Relaxed structures from a DFT study of a free-standing 0.87 nm thick (111) film of TiSi2 (Fddd); with a the shortest axis and c the longest, 14 atomic layers, both faces Si-terminated and cut 0.28 Å above the next Si layer

They can include metastable forms, forms that only their symmetry keeps from distorting, and reference structures, such as a clean host or a free molecule. Many lattices were held, and may come from another functional.

A film (10 Si and 4 Ti atoms), relaxed in PBEsol:
14
Lattice="4.7607 0 0 1.2005 4.7371 0 0 0 22.7" pbc="T T F"
Si 0.816 1.742 7.507
Si 2.374 4.121 7.844
Si 3.529 1.483 8.797
Ti 4.764 3.691 9.01
Ti 1.227 0.901 10.015
Si 2.415 3.122 10.253
Si 3.62 0.286 11.207
Si 4.722 2.534 11.493
Si 2.366 4.435 12.447
Ti 2.354 1.918 12.685
Ti 4.778 3.865 13.69
Si 4.812 1.337 13.903
Si 2.408 3.436 14.856
Si 2.765 1.078 15.193

A film (10 Si and 4 Ti atoms), relaxed in r2SCAN:
14
Lattice="4.7607 0 0 1.2005 4.7371 0 0 0 22.7" pbc="T T F"
Si 0.715 1.675 7.476
Si 2.417 4.138 7.811
Si 3.529 1.484 8.843
Ti 4.784 3.689 8.982
Ti 1.225 0.909 10.02
Si 2.42 3.131 10.225
Si 3.63 0.279 11.209
Si 4.712 2.54 11.491
Si 2.362 4.426 12.475
Ti 2.356 1.91 12.68
Ti 4.758 3.868 13.718
Si 4.813 1.336 13.857
Si 2.365 3.418 14.889
Si 2.866 1.145 15.224
